Relaxed structures: R-3m BaSiF6(11-20) on P-3m1 CaZn2P2(0001)

3 cells of BaSiF6(11-20) on 6 of CaZn2P2(0001), with [0001] along [1-100]; the film is strained by −0.1% and −2.8% in the plane and +1.2% along its normal. The learned potential PET-MAD placed the film on the substrate, for up to three pairs of terminations. DFT then relaxed up to 6 Å on each side of the interface, with the rest of the substrate held and the rest of the film rigid, and the same atoms of each slab alone.

The interface (18 Ba, 24 Ca, 108 F, 48 P, 18 Si and 48 Zn atoms), relaxed in r2SCAN+rVV10:
264
Lattice="0 6.9347 0 -12.0112 0 0 0 0 61.44" pbc="T T F"
Zn -10.011 1.157 6.848
Zn -6.007 1.157 6.848
Zn -2.003 1.157 6.848
Zn -8.009 4.624 6.848
Zn -4.005 4.624 6.848
Zn -0.001 4.624 6.848
P -8.01 2.312 7.205
P -4.006 2.312 7.205
P -0.003 2.312 7.205
P -10.012 5.779 7.205
P -6.008 5.779 7.205
P -2.005 5.779 7.205
Ca -8.008 0 9.117
Ca -4.005 0 9.117
Ca -0.001 0 9.117
Ca -10.01 3.467 9.117
Ca -6.006 3.467 9.117
Ca -2.003 3.467 9.117
P -10.01 1.155 10.887
P -6.006 1.155 10.887
P -2.002 1.155 10.887
P -8.008 4.622 10.887
P -4.004 4.622 10.887
P 0 4.622 10.887
Zn -8.007 2.312 11.584
Zn -4.004 2.312 11.584
Zn 0 2.312 11.584
Zn -10.009 5.779 11.584
Zn -6.006 5.779 11.584
Zn -2.002 5.779 11.584
Zn -10.009 1.156 13.392
Zn -6.006 1.156 13.392
Zn -2.002 1.156 13.392
Zn -8.007 4.623 13.392
Zn -4.004 4.623 13.392
Zn 0 4.623 13.392
P -8.007 2.312 14.096
P -4.004 2.312 14.096
P 0 2.312 14.096
P -10.009 5.779 14.096
P -6.006 5.779 14.096
P -2.002 5.779 14.096
Ca -8.007 0 15.883
Ca -4.004 0 15.883
Ca 0 0 15.883
Ca -10.009 3.467 15.883
Ca -6.006 3.467 15.883
Ca -2.002 3.467 15.883
P -10.009 1.156 17.669
P -6.006 1.156 17.669
P -2.002 1.156 17.669
P -8.007 4.623 17.669
P -4.004 4.623 17.669
P 0 4.623 17.669
Zn -8.007 2.312 18.374
Zn -4.004 2.312 18.374
Zn 0 2.312 18.374
Zn -10.009 5.779 18.374
Zn -6.006 5.779 18.374
Zn -2.002 5.779 18.374
Zn -10.009 1.156 20.182
Zn -6.006 1.156 20.182
Zn -2.002 1.156 20.182
Zn -8.007 4.623 20.182
Zn -4.004 4.623 20.182
Zn 0 4.623 20.182
P -8.007 2.312 20.887
P -4.004 2.312 20.887
P 0 2.312 20.887
P -10.009 5.779 20.887
P -6.006 5.779 20.887
P -2.002 5.779 20.887
Ca -8.007 0 22.673
Ca -4.004 0 22.673
Ca 0 0 22.673
Ca -10.009 3.467 22.673
Ca -6.006 3.467 22.673
Ca -2.002 3.467 22.673
P -10.009 1.156 24.46
P -6.006 1.156 24.46
P -2.002 1.156 24.46
P -8.007 4.623 24.46
P -4.004 4.623 24.46
P 0 4.623 24.46
Zn -8.007 2.312 25.164
Zn -4.004 2.312 25.164
Zn 0 2.312 25.164
Zn -10.009 5.779 25.164
Zn -6.006 5.779 25.164
Zn -2.002 5.779 25.164
Zn -10.009 1.156 26.972
Zn -6.006 1.156 26.972
Zn -2.002 1.156 26.972
Zn -8.007 4.623 26.972
Zn -4.004 4.623 26.972
Zn 0 4.623 26.972
P -8.005 2.31 27.669
P -4.003 2.308 27.681
P -0.002 2.312 27.676
P -10.01 5.778 27.67
P -6 5.775 27.677
P -2.007 5.778 27.677
Ca -8.01 0.005 29.44
Ca -0.018 0 29.442
Ca -9.984 3.457 29.442
Ca -6.007 3.457 29.465
Ca -2.025 3.479 29.468
Ca -3.987 6.933 29.484
P -6.032 1.141 31.217
P -0.002 4.633 31.177
P -7.986 4.634 31.329
P -10.019 1.137 31.437
P -1.994 1.186 31.411
P -3.994 4.608 31.52
Zn -11.996 2.349 31.627
Zn -10.027 5.738 31.652
Zn -5.998 5.798 31.687
Zn -7.998 2.315 31.828
Zn -4.051 2.263 31.773
Zn -1.956 5.796 31.864
F -5.131 1.929 34.121
F -7.962 2.115 34.082
F -1.273 6.184 34.068
F -11.964 4.146 34.241
F -9.327 4.144 34.193
F -3.932 6.745 34.173
F -6.043 6.841 35.189
Si -4.611 0.837 35.289
Ba -0.615 1.786 35.325
F -10 2.079 35.276
Si -8.635 3.107 35.284
F -7.242 4.1 35.309
Ba -4.608 4.311 35.302
F -2.01 4.257 35.318
Si -0.619 5.235 35.299
F -11.258 6.255 35.259
Ba -8.635 6.551 35.326
F -3.189 1.76 35.387
F -7.931 2.073 36.433
F -1.336 6.306 36.419
F -5.314 1.837 36.468
F -9.283 4.053 36.533
F -4.049 6.732 36.521
F -11.99 4.332 36.576
F -11.303 1.753 37.74
F -1.918 2.067 37.74
F -3.284 4.073 37.738
F -5.945 4.389 37.725
F -7.277 6.393 37.725
F -9.952 6.685 37.724
Si -10.624 0.749 38.92
F -9.257 1.743 38.903
Ba -6.615 1.916 38.909
F -3.978 2.068 38.923
Si -2.611 3.066 38.919
F -1.254 4.071 38.937
Ba -10.628 4.212 38.933
F -7.986 4.38 38.917
Si -6.622 5.377 38.92
F -5.261 6.378 38.935
Ba -2.625 6.53 38.917
F -11.993 6.692 38.891
F -11.291 1.739 40.121
F -1.944 2.061 40.105
F -3.284 4.051 40.121
F -5.947 4.373 40.105
F -7.288 6.362 40.121
F -9.951 6.684 40.105
F -5.294 1.731 41.339
F -7.961 2.058 41.345
F -9.297 4.043 41.339
F -11.965 4.369 41.345
F -1.29 6.354 41.339
F -3.958 6.681 41.345
Si -4.624 0.745 42.535
F -3.276 1.762 42.539
Ba -0.626 1.9 42.532
F -9.992 2.052 42.54
Si -8.628 3.056 42.535
F -7.279 4.073 42.539
Ba -4.63 4.212 42.532
F -1.985 4.363 42.54
Si -0.621 5.368 42.535
F -11.283 6.385 42.539
Ba -8.633 6.523 42.532
F -5.989 6.675 42.54
F -5.286 1.739 43.731
F -7.949 2.061 43.715
F -9.289 4.051 43.731
F -11.953 4.373 43.715
F -1.282 6.362 43.731
F -3.945 6.684 43.715
F -11.299 1.731 44.949
F -3.292 4.043 44.949
F -7.295 6.354 44.949
F -1.956 2.058 44.955
F -5.959 4.369 44.955
F -9.963 6.681 44.955
Si -10.63 0.745 46.145
F -9.281 1.762 46.149
Ba -6.632 1.9 46.142
Si -2.623 3.056 46.145
F -1.274 4.073 46.149
Ba -10.635 4.212 46.142
Si -6.626 5.368 46.145
F -5.277 6.385 46.149
Ba -2.628 6.523 46.142
F -3.987 2.052 46.15
F -7.991 4.363 46.15
F -11.994 6.675 46.15
F -11.291 1.739 47.341
F -1.944 2.061 47.325
F -3.284 4.051 47.341
F -5.947 4.373 47.325
F -7.288 6.362 47.341
F -9.951 6.684 47.325
F -5.294 1.731 48.559
F -7.961 2.058 48.565
F -9.297 4.043 48.559
F -11.965 4.369 48.565
F -1.29 6.354 48.559
F -3.958 6.681 48.565
Si -4.62 0.745 49.747
F -3.257 1.74 49.749
Si -8.624 3.057 49.747
F -7.261 4.052 49.749
Si -0.617 5.368 49.747
F -11.264 6.364 49.749
Ba -0.619 1.9 49.796
F -9.991 2.064 49.774
Ba -4.622 4.211 49.796
F -1.984 4.375 49.774
Ba -8.626 6.523 49.796
F -5.988 6.687 49.774
F -5.285 1.747 50.943
F -7.947 2.063 50.942
F -9.289 4.059 50.943
F -11.95 4.375 50.942
F -1.281 6.37 50.943
F -3.943 6.687 50.942
F -11.284 1.738 52.241
F -2 2.049 52.227
F -3.277 4.049 52.241
F -6.004 4.36 52.227
F -7.281 6.361 52.241
F -10.007 6.672 52.227
Ba -6.626 1.891 53.314
Ba -10.63 4.203 53.314
Ba -2.622 6.514 53.314
F -9.218 1.702 53.432
F -1.211 4.013 53.432
F -5.214 6.325 53.432
Si -10.632 0.737 53.474
F -4.04 2.084 53.465
Si -2.625 3.049 53.474
F -8.044 4.396 53.465
Si -6.628 5.36 53.474
F -0.036 6.707 53.465
F -11.24 1.788 54.609
F -1.99 2.001 54.596
F -3.233 4.099 54.609
F -5.994 4.313 54.596
F -7.236 6.411 54.609
F -9.998 6.625 54.596

The strained slab of R-3m BaSiF6(11-20) alone (18 Ba, 108 F and 18 Si atoms), relaxed in r2SCAN+rVV10:
144
Lattice="0 6.9347 0 -12.0112 0 0 0 0 33.6" pbc="T T F"
F -5.265 1.796 6.585
F -8.043 2.001 6.559
F -9.269 4.107 6.584
F -0.035 4.313 6.559
F -1.262 6.419 6.584
F -4.039 6.624 6.559
Si -4.627 0.744 7.701
F -3.212 1.706 7.695
Si -8.631 3.055 7.701
F -7.215 4.018 7.696
Si -0.623 5.367 7.701
F -11.219 6.329 7.695
Ba -0.625 1.898 7.843
F -10.046 2.094 7.753
Ba -4.628 4.21 7.844
F -2.038 4.406 7.753
Ba -8.632 6.521 7.844
F -6.042 6.717 7.752
F -7.971 2.055 8.926
F -11.974 4.366 8.926
F -3.967 6.678 8.926
F -5.241 1.743 8.952
F -9.245 4.054 8.952
F -1.237 6.366 8.952
F -11.331 1.746 10.214
F -1.967 2.063 10.194
F -3.324 4.058 10.214
F -5.971 4.375 10.193
F -7.328 6.369 10.215
F -9.975 6.687 10.194
Si -10.637 0.748 11.395
F -9.273 1.742 11.372
Ba -6.632 1.903 11.356
F -3.993 2.065 11.404
Si -2.63 3.059 11.395
F -1.266 4.053 11.371
Ba -10.635 4.215 11.356
F -7.996 4.377 11.405
Si -6.633 5.371 11.395
F -5.269 6.365 11.372
Ba -2.628 6.526 11.356
F -12 6.688 11.405
F -11.292 1.743 12.585
F -1.944 2.065 12.569
F -3.284 4.055 12.585
F -5.948 4.377 12.569
F -7.288 6.366 12.585
F -9.951 6.688 12.569
F -5.294 1.735 13.804
F -7.962 2.062 13.809
F -9.298 4.046 13.804
F -11.966 4.373 13.809
F -1.29 6.358 13.804
F -3.958 6.685 13.809
Si -4.625 0.749 15
F -3.276 1.765 15.004
Ba -0.626 1.904 14.997
F -9.993 2.056 15.005
Si -8.629 3.06 15
F -7.28 4.077 15.004
Ba -4.63 4.215 14.997
F -1.986 4.367 15.005
Si -0.621 5.372 15
F -11.284 6.388 15.004
Ba -8.634 6.527 14.997
F -5.989 6.679 15.005
F -5.286 1.743 16.195
F -7.95 2.065 16.179
F -9.29 4.055 16.195
F -11.953 4.377 16.179
F -1.282 6.366 16.195
F -3.946 6.688 16.179
F -11.3 1.735 17.414
F -1.956 2.062 17.419
F -3.292 4.046 17.414
F -5.96 4.373 17.419
F -7.296 6.358 17.414
F -9.964 6.685 17.419
Si -10.63 0.749 18.61
F -9.282 1.765 18.614
Ba -6.632 1.904 18.607
F -3.987 2.056 18.615
Si -2.623 3.06 18.61
F -1.274 4.077 18.614
Ba -10.636 4.215 18.607
F -7.991 4.367 18.615
Si -6.627 5.372 18.61
F -5.278 6.388 18.614
Ba -2.628 6.527 18.607
F -11.995 6.679 18.615
F -11.292 1.743 19.805
F -1.944 2.065 19.79
F -3.284 4.055 19.805
F -5.948 4.377 19.79
F -7.288 6.366 19.805
F -9.951 6.688 19.79
F -5.294 1.735 21.024
F -7.962 2.062 21.029
F -9.298 4.046 21.024
F -11.966 4.373 21.029
F -1.29 6.358 21.024
F -3.958 6.685 21.029
Si -4.621 0.749 22.212
F -3.257 1.744 22.213
F -9.992 2.067 22.239
Si -8.625 3.06 22.212
F -7.261 4.056 22.213
F -1.984 4.379 22.239
Si -0.617 5.372 22.212
F -11.265 6.367 22.213
F -5.988 6.69 22.239
Ba -0.619 1.903 22.261
Ba -4.623 4.215 22.261
Ba -8.627 6.526 22.261
F -5.285 1.751 23.408
F -7.947 2.067 23.406
F -9.289 4.062 23.408
F -11.951 4.379 23.406
F -1.282 6.374 23.408
F -3.943 6.69 23.406
F -11.285 1.742 24.706
F -2 2.052 24.692
F -3.278 4.053 24.706
F -6.004 4.364 24.692
F -7.281 6.365 24.706
F -10.008 6.675 24.692
Ba -6.627 1.895 25.779
Ba -10.63 4.206 25.779
Ba -2.623 6.518 25.779
Si -10.633 0.741 25.939
F -9.219 1.705 25.896
F -4.041 2.088 25.929
Si -2.625 3.052 25.939
F -1.211 4.017 25.896
F -8.044 4.399 25.929
Si -6.629 5.364 25.939
F -5.215 6.329 25.896
F -0.037 6.711 25.929
F -11.241 1.792 27.074
F -1.991 2.005 27.061
F -3.233 4.103 27.074
F -5.995 4.317 27.061
F -7.237 6.415 27.074
F -9.998 6.628 27.061
